Relaxed structures from a DFT study of these cases:
- tetrakis(dimethylamido)hafnium adsorbed on a full inhibitor layer of trimethoxy(propyl)silane (bound by Si(nPr)(OMe)3 + H* → SiC5H13O2* + CH4O; 2.5 per nm²) on amorphous HfO2 with 6.7 OH per nm²
- the reaction Hf(NMe2)4 → HfC8H24N4(H)* (in which the surface's O-H bond parts, with what it took from the surface in brackets; Hf(NMe2)4 = tetrakis(dimethylamido)hafnium) at a full inhibitor layer of trimethoxy(propyl)silane (bound by Si(nPr)(OMe)3 + H* → SiC5H13O2* + CH4O; 2.5 per nm²) on amorphous HfO2 with 6.7 OH per nm²
- the reaction O-H* + Hf(NMe2)4 → O-Hf(NMe2)3* + HNMe2 (Hf(NMe2)4 = tetrakis(dimethylamido)hafnium) at a full inhibitor layer of trimethoxy(propyl)silane (bound by Si(nPr)(OMe)3 + H* → SiC5H13O2* + CH4O; 2.5 per nm²) on amorphous HfO2 with 6.7 OH per nm²
- the reaction O-[C5H13O2Si]* + Hf(NMe2)4 → O-Hf(NMe2)3* + [C5H13O2Si]NMe2* (Hf(NMe2)4 = tetrakis(dimethylamido)hafnium) at a full inhibitor layer of trimethoxy(propyl)silane (bound by Si(nPr)(OMe)3 + H* → SiC5H13O2* + CH4O; 2.5 per nm²) on amorphous HfO2 with 6.7 OH per nm²
- tetrakis(dimethylamido)hafnium adsorbed on a full inhibitor layer of trimethoxy(propyl)silane (bound by Si(nPr)(OMe)3 + H* → SiC5H13O2* + CH4O; 2.5 per nm²), less one molecule per cell, on amorphous HfO2 with 6.7 OH per nm²
- the reaction Hf(NMe2)4 → HfC8H24N4(H)* (in which the surface's O-H bond parts, with what it took from the surface in brackets; Hf(NMe2)4 = tetrakis(dimethylamido)hafnium) at a full inhibitor layer of trimethoxy(propyl)silane (bound by Si(nPr)(OMe)3 + H* → SiC5H13O2* + CH4O; 2.5 per nm²), less one molecule per cell, on amorphous HfO2 with 6.7 OH per nm²
- the reaction O-H* + Hf(NMe2)4 → O-Hf(NMe2)3* + HNMe2 (Hf(NMe2)4 = tetrakis(dimethylamido)hafnium) at a full inhibitor layer of trimethoxy(propyl)silane (bound by Si(nPr)(OMe)3 + H* → SiC5H13O2* + CH4O; 2.5 per nm²), less one molecule per cell, on amorphous HfO2 with 6.7 OH per nm²
- the reaction O-[C5H13O2Si]* + Hf(NMe2)4 → O-Hf(NMe2)3* + [C5H13O2Si]NMe2* (Hf(NMe2)4 = tetrakis(dimethylamido)hafnium) at a full inhibitor layer of trimethoxy(propyl)silane (bound by Si(nPr)(OMe)3 + H* → SiC5H13O2* + CH4O; 2.5 per nm²), less one molecule per cell, on amorphous HfO2 with 6.7 OH per nm²

They can include metastable forms and reference structures, such as a clean host or a free molecule. Learned potentials proposed many of the starting structures, and made any amorphous part.

A slab (C10H38Hf28O67Si2), relaxed in r2SCAN+rVV10 with the first 49 atoms held:
145
Lattice="11.0452 0 0 -0.3012 10.8186 0 0 0 30" pbc="T T F"
H 3.936 6.808 6
O 4.147 7.473 6.655
H 0.503 1.544 7.021
H 2.618 3.776 7.005
O 1.034 0.885 7.479
O 1.971 3.436 7.627
H 6.892 8.544 7.691
O 1.544 9.102 7.87
O 9.528 8.735 8.066
Hf 3.057 7.979 8.209
H 4.377 10.627 8.22
O 2.018 6.307 8.3
O 4.565 9.685 8.312
O 6.901 8.257 8.61
Hf -0.088 9.996 8.559
O 10.165 4.413 8.75
Hf 2.333 1.742 8.914
O 4.261 1.958 8.916
Hf 1.026 4.792 8.981
H 6.879 6.044 8.958
O 9.872 0.572 9.287
O 6.962 5.309 9.578
O 7.571 2.533 9.751
Hf 8.725 8.243 9.782
O 1.72 0.124 9.932
Hf 5.617 9.168 10.042
O 1.548 3.061 10.13
Hf 8.717 4.309 10.109
O 3.958 7.954 10.117
Hf 5.618 2.347 10.356
O 9.403 6.454 10.389
O 10.53 9.066 10.431
O 5.564 0.263 10.567
Hf 8.797 1.012 10.78
O 7.66 9.826 10.836
O 0.983 5.385 10.872
O 5.046 4.194 10.951
O 6.887 7.56 10.973
O 9.74 2.813 11.216
Hf 6.206 5.764 11.69
O 1.466 8.172 11.661
Hf 0.733 10.249 11.7
Hf -0.152 6.857 11.828
Hf 0.517 3.438 11.92
O 7.726 4.499 11.956
O 4.279 2.079 12.061
O 6.846 1.814 12.203
Hf 3.387 7.977 12.179
O 5.192 9.052 12.168
O 9.963 0.164 12.262
O 0.984 1.478 12.339
O 4.177 6.117 12.329
Hf 5.16 0.303 12.636
O 10.293 5.036 12.589
O 2.801 10.173 12.555
Hf 4.016 4 12.751
O 9.41 8.105 12.773
Hf 7.381 8.686 12.757
O 2.082 3.861 13.159
O 6.786 6.866 13.494
O 6.675 10.453 13.506
Hf 7.48 3.136 13.617
O 5.765 4.243 13.583
O 0.462 9.912 13.728
O 0.386 6.877 13.904
Hf 10.789 1.069 13.986
O -0.075 3.156 14.235
O 3.023 8.118 14.244
O 8.855 1.723 14.251
O 4.399 0.233 14.525
Hf 10.204 5.157 14.57
Hf 10.154 8.604 14.725
Hf 2.259 10.093 14.747
O 8.284 4.672 14.819
H 5.747 4.953 14.81
O 7.97 8.784 14.834
O 3.18 5.192 14.982
Hf 7.915 0.134 15.146
O 1.581 1.226 15.077
O 6.568 1.888 15.123
Hf 1.861 3.33 15.162
O 3.893 2.871 15.319
Hf 1.924 6.803 15.358
O 9.641 10.532 15.388
Hf 7.39 6.732 15.465
O 9.453 6.861 15.589
O 5.81 5.387 15.739
O 0.73 5.061 15.818
O 0.993 8.614 15.861
Hf 4.949 1.332 16.119
O 6.333 7.949 16.707
O 3.124 10.596 16.744
O 6.229 10.689 16.689
Hf 4.189 4.703 16.752
H 6.125 9.715 16.864
H 0.569 0.399 17.214
O 2.958 6.469 17.164
O 2.335 3.65 17.259
H 5.665 7.538 17.271
H 9.69 4.791 17.38
O 5.025 2.873 17.575
H 1.665 4.269 17.574
H 7.983 3.007 17.734
O 7.855 5.711 17.676
H 3.235 7.207 17.741
H 9.77 6.457 17.98
C 9.23 5.515 18.054
H 9.359 0.693 18.16
H 9.474 9.801 18.184
C 0.448 0.295 18.294
O 5.238 5.537 18.324
Si 2.885 10.19 18.296
H 5.5 2.981 18.409
H 0.782 9.065 18.414
O 3.647 8.736 18.558
C 9.739 10.778 18.6
H 0.705 1.27 18.725
C 7.849 2.844 18.81
C 1.108 10.037 18.808
Si 6.724 5.388 18.889
H 7.389 1.864 18.959
H 9.3 5.128 19.072
O 4.031 0.451 19.204
H 2.999 2.261 19.266
H 8.825 2.84 19.301
O 7.008 3.835 19.39
H 9.547 10.745 19.677
C 3.461 1.53 19.935
H 4.172 7.259 19.869
C 3.816 8.288 19.907
H 1.047 9.964 19.902
H 6.747 7.545 19.97
C 6.953 6.531 20.336
H 4.549 8.911 20.423
H 4.263 2.019 20.49
H 9.082 6.875 20.495
H 2.869 8.319 20.456
H 2.716 1.167 20.65
H 6.125 6.297 21.02
C 8.262 6.527 21.129
H 8.512 5.502 21.425
H 7.967 8.446 22.089
C 8.188 7.413 22.367
H 9.127 7.408 22.924
H 7.396 7.076 23.04

A slab (C10H38Hf28O67Si2), relaxed in r2SCAN+rVV10 with the first 49 atoms held:
145
Lattice="11.0452 0 0 -0.3012 10.8186 0 0 0 30" pbc="T T F"
H 3.936 6.808 6
O 4.147 7.473 6.655
H 0.503 1.544 7.021
H 2.618 3.776 7.005
O 1.034 0.885 7.479
O 1.971 3.436 7.627
H 6.892 8.544 7.691
O 1.544 9.102 7.87
O 9.528 8.735 8.066
Hf 3.057 7.979 8.209
H 4.377 10.627 8.22
O 2.018 6.307 8.3
O 4.565 9.685 8.312
O 6.901 8.257 8.61
Hf -0.088 9.996 8.559
O 10.165 4.413 8.75
Hf 2.333 1.742 8.914
O 4.261 1.958 8.916
Hf 1.026 4.792 8.981
H 6.879 6.044 8.958
O 9.872 0.572 9.287
O 6.962 5.309 9.578
O 7.571 2.533 9.751
Hf 8.725 8.243 9.782
O 1.72 0.124 9.932
Hf 5.617 9.168 10.042
O 1.548 3.061 10.13
Hf 8.717 4.309 10.109
O 3.958 7.954 10.117
Hf 5.618 2.347 10.356
O 9.403 6.454 10.389
O 10.53 9.066 10.431
O 5.564 0.263 10.567
Hf 8.797 1.012 10.78
O 7.66 9.826 10.836
O 0.983 5.385 10.872
O 5.046 4.194 10.951
O 6.887 7.56 10.973
O 9.74 2.813 11.216
Hf 6.206 5.764 11.69
O 1.466 8.172 11.661
Hf 0.733 10.249 11.7
Hf -0.152 6.857 11.828
Hf 0.517 3.438 11.92
O 7.726 4.499 11.956
O 4.279 2.079 12.061
O 6.846 1.814 12.203
Hf 3.387 7.977 12.179
O 5.192 9.052 12.168
O 9.962 0.164 12.266
O 0.985 1.478 12.342
O 4.177 6.117 12.331
Hf 5.166 0.305 12.633
O 10.292 5.035 12.59
O 2.8 10.173 12.553
Hf 4.018 3.999 12.755
O 9.411 8.107 12.772
Hf 7.384 8.689 12.754
O 2.083 3.866 13.159
O 6.788 6.866 13.49
O 6.679 10.455 13.501
Hf 7.482 3.136 13.617
O 5.767 4.245 13.587
O 0.462 9.914 13.73
O 0.382 6.876 13.905
Hf 10.793 1.067 13.993
O 8.86 1.723 14.249
O -0.074 3.155 14.23
O 3.019 8.118 14.242
O 4.403 0.235 14.515
Hf 10.198 5.156 14.571
Hf 10.155 8.606 14.728
Hf 2.267 10.093 14.741
O 8.282 4.666 14.828
H 5.764 4.929 14.833
O 7.973 8.792 14.833
O 3.179 5.196 14.991
Hf 7.917 0.138 15.142
O 1.58 1.225 15.087
O 6.571 1.89 15.115
Hf 1.857 3.328 15.162
O 3.889 2.87 15.316
Hf 1.918 6.805 15.358
O 9.644 10.535 15.413
Hf 7.375 6.744 15.458
O 9.441 6.863 15.578
O 0.719 5.057 15.824
O 5.828 5.361 15.763
O 0.99 8.615 15.863
Hf 4.952 1.331 16.114
O 6.227 7.981 16.603
O 3.15 10.603 16.731
O 6.235 10.694 16.685
Hf 4.18 4.697 16.758
H 6.102 9.714 16.82
O 2.948 6.47 17.157
H 5.573 7.541 17.159
O 2.33 3.639 17.261
H 8.002 3.292 17.432
H 0.371 10.598 17.43
O 5.026 2.862 17.577
H 1.657 4.257 17.573
H 9.837 5.389 17.607
O 7.83 5.923 17.726
H 3.073 7.196 17.795
C 9.181 5.997 18.227
H 9.527 7.031 18.193
Si 2.624 10.359 18.248
O 5.208 5.542 18.324
H 5.575 2.99 18.365
C 0.829 10.798 18.404
H 1.07 1.069 18.534
C 8.007 3.045 18.499
H 9.132 10.359 18.535
H 7.712 2.001 18.626
O 2.98 8.79 18.663
H 9.018 3.168 18.895
Si 6.696 5.431 18.885
O 3.876 0.447 19.24
O 7.087 3.859 19.231
H 3.027 2.348 19.344
H 9.226 5.634 19.257
H 0.052 9.011 19.321
H 7.506 8.31 19.394
H 5.777 8.134 19.471
C 0.013 10.093 19.49
C 9.607 10.555 19.502
H 9.849 0.812 19.684
C 3.457 1.579 19.99
C 3.066 8.383 20.029
H 3.616 7.44 20.066
C 6.693 7.989 20.053
H 9.022 10.054 20.275
C 6.86 6.5 20.393
H 4.334 1.993 20.49
H 2.069 8.23 20.451
H 0.454 10.263 20.48
H 3.602 9.13 20.62
H 2.725 1.294 20.753
H 7.8 6.337 20.929
H 6.491 9.927 21.013
H 6.067 6.191 21.086
C 6.65 8.881 21.285
H 7.583 8.816 21.852
H 5.839 8.58 21.954

A slab (C18H62Hf29N4O67Si2), relaxed in r2SCAN+rVV10 with the first 49 atoms held:
182
Lattice="11.0452 0 0 -0.3012 10.8186 0 0 0 35" pbc="T T F"
H 3.936 6.808 6
O 4.147 7.473 6.655
H 0.503 1.544 7.021
H 2.618 3.776 7.005
O 1.034 0.885 7.479
O 1.971 3.436 7.627
H 6.892 8.544 7.691
O 1.544 9.102 7.869
O 9.528 8.735 8.066
Hf 3.057 7.979 8.209
H 4.377 10.627 8.22
O 2.018 6.307 8.3
O 4.565 9.685 8.311
O 6.901 8.257 8.61
Hf -0.088 9.996 8.559
O 10.165 4.413 8.75
Hf 2.333 1.742 8.914
O 4.261 1.958 8.916
Hf 1.026 4.792 8.981
H 6.879 6.044 8.958
O 9.872 0.572 9.287
O 6.962 5.309 9.578
O 7.571 2.533 9.751
Hf 8.725 8.243 9.782
O 1.72 0.124 9.932
Hf 5.617 9.168 10.042
O 1.548 3.061 10.13
Hf 8.717 4.309 10.109
O 3.958 7.954 10.117
Hf 5.618 2.347 10.356
O 9.403 6.454 10.389
O 10.53 9.066 10.431
O 5.564 0.263 10.567
Hf 8.797 1.012 10.78
O 7.66 9.826 10.836
O 0.983 5.385 10.872
O 5.046 4.194 10.951
O 6.887 7.56 10.973
O 9.74 2.813 11.216
Hf 6.206 5.764 11.69
O 1.466 8.172 11.661
Hf 0.733 10.249 11.7
Hf -0.152 6.857 11.828
Hf 0.517 3.438 11.92
O 7.726 4.499 11.956
O 4.279 2.079 12.061
O 6.846 1.814 12.203
Hf 3.387 7.977 12.179
O 5.192 9.052 12.168
O 9.938 0.161 12.276
O 0.966 1.471 12.336
O 4.179 6.109 12.338
O 2.798 10.171 12.548
Hf 5.159 0.307 12.642
O 10.302 5.03 12.606
Hf 7.394 8.708 12.733
Hf 4.026 4.016 12.767
O 9.41 8.088 12.77
O 2.098 3.823 13.164
O 6.74 6.876 13.462
O 6.693 10.457 13.479
Hf 7.458 3.117 13.626
O 5.741 4.21 13.683
O 0.452 9.895 13.721
O 0.384 6.863 13.912
Hf 10.791 1.063 13.999
O 3.042 8.094 14.225
O 8.86 1.734 14.283
O -0.07 3.151 14.257
O 4.417 0.195 14.525
Hf 10.217 5.152 14.596
Hf 10.174 8.583 14.737
Hf 2.259 10.081 14.737
O 8.259 4.699 14.801
O 7.97 8.77 14.804
O 3.208 5.1 15.032
Hf 7.924 0.115 15.134
O 1.572 1.196 15.071
O 6.552 1.823 15.088
H 5.776 4.847 15.095
Hf 1.865 3.325 15.19
Hf 7.385 6.702 15.347
Hf 1.984 6.76 15.352
O 9.646 10.513 15.406
O 3.85 2.775 15.507
O 9.421 6.846 15.6
O 0.755 5.065 15.821
O 1.01 8.58 15.845
O 5.867 5.329 15.986
Hf 4.976 1.259 16.159
O 6.386 7.856 16.691
O 3.106 10.546 16.706
O 6.281 10.627 16.702
H 8.508 3.179 16.798
Hf 4.169 4.566 16.931
H 6.197 9.655 16.878
O 3.107 6.526 17.086
H 5.608 7.463 17.099
O 2.286 3.565 17.298
H 0.602 0.225 17.5
O 5.336 2.817 17.546
H 1.623 4.108 17.742
C 8.621 2.882 17.844
H 3.147 7.215 17.777
H 8.241 1.864 17.98
H 10.053 7.534 17.978
H 9.684 2.898 18.106
H 6.107 3.09 18.07
H 0.421 6.482 18.102
H 0.298 9.475 18.223
Si 2.524 10.291 18.202
O 9.663 5.536 18.35
C 0.681 10.493 18.368
C 10.477 6.685 18.518
O 2.987 8.759 18.637
O 7.853 3.75 18.681
H 6.523 6.285 18.712
H 8.088 8.193 18.771
O 4.482 5.016 18.862
H 5.652 8.692 19.095
H 9.077 10.778 19.066
O 3.696 0.437 19.197
H 2.294 1.977 19.399
H 3.984 2.433 19.446
Si 8.486 5.089 19.416
H 1.841 5.308 19.467
H 0.389 1.348 19.613
C 7.185 6.407 19.573
H 10.593 6.956 19.575
C 0.397 0.255 19.667
C 7.577 7.884 19.686
C 3.274 1.669 19.759
H 0.853 3.874 19.841
H 6.157 2.008 19.867
C 6.372 8.79 19.91
C 9.728 10.572 19.921
C 2.818 8.357 19.995
H 6.666 9.841 19.965
H 9.735 9.492 20.065
H 3.46 7.492 20.173
H 1.775 8.081 20.193
C 1.427 4.707 20.282
H 6.564 6.164 20.445
H 1.025 0.008 20.531
H 9.208 2.59 20.469
H 8.287 8.031 20.505
H 3.121 9.154 20.678
H 9.581 0.209 20.808
H 3.266 1.59 20.846
Hf 4.436 4.643 20.783
H 0.699 5.335 20.814
H 5.853 8.531 20.837
C 6.139 1.934 20.954
N 9.047 4.621 20.964
H 5.57 1.026 21.209
N 2.485 4.257 21.152
H 7.17 1.772 21.293
C 9.437 3.266 21.291
H 10.506 3.186 21.515
N 5.561 3.113 21.565
H 8.868 6.527 21.832
H 1.482 2.62 22.052
C 9.27 5.54 22.06
H 8.889 2.914 22.175
N 4.673 6.142 22.195
C 2.006 3.552 22.316
H 10.337 5.653 22.297
H 2.672 6.762 22.33
H 6.684 5.64 22.516
H 6.344 7.37 22.697
H 3.855 8.031 22.715
C 3.639 6.953 22.798
H 1.303 4.165 22.902
C 5.938 6.357 22.862
C 5.621 2.991 23.012
H 2.838 3.283 22.972
H 8.777 5.181 22.974
H 5.102 2.083 23.361
H 6.661 2.922 23.369
H 5.159 3.85 23.503
H 3.538 6.735 23.874
H 5.842 6.226 23.952
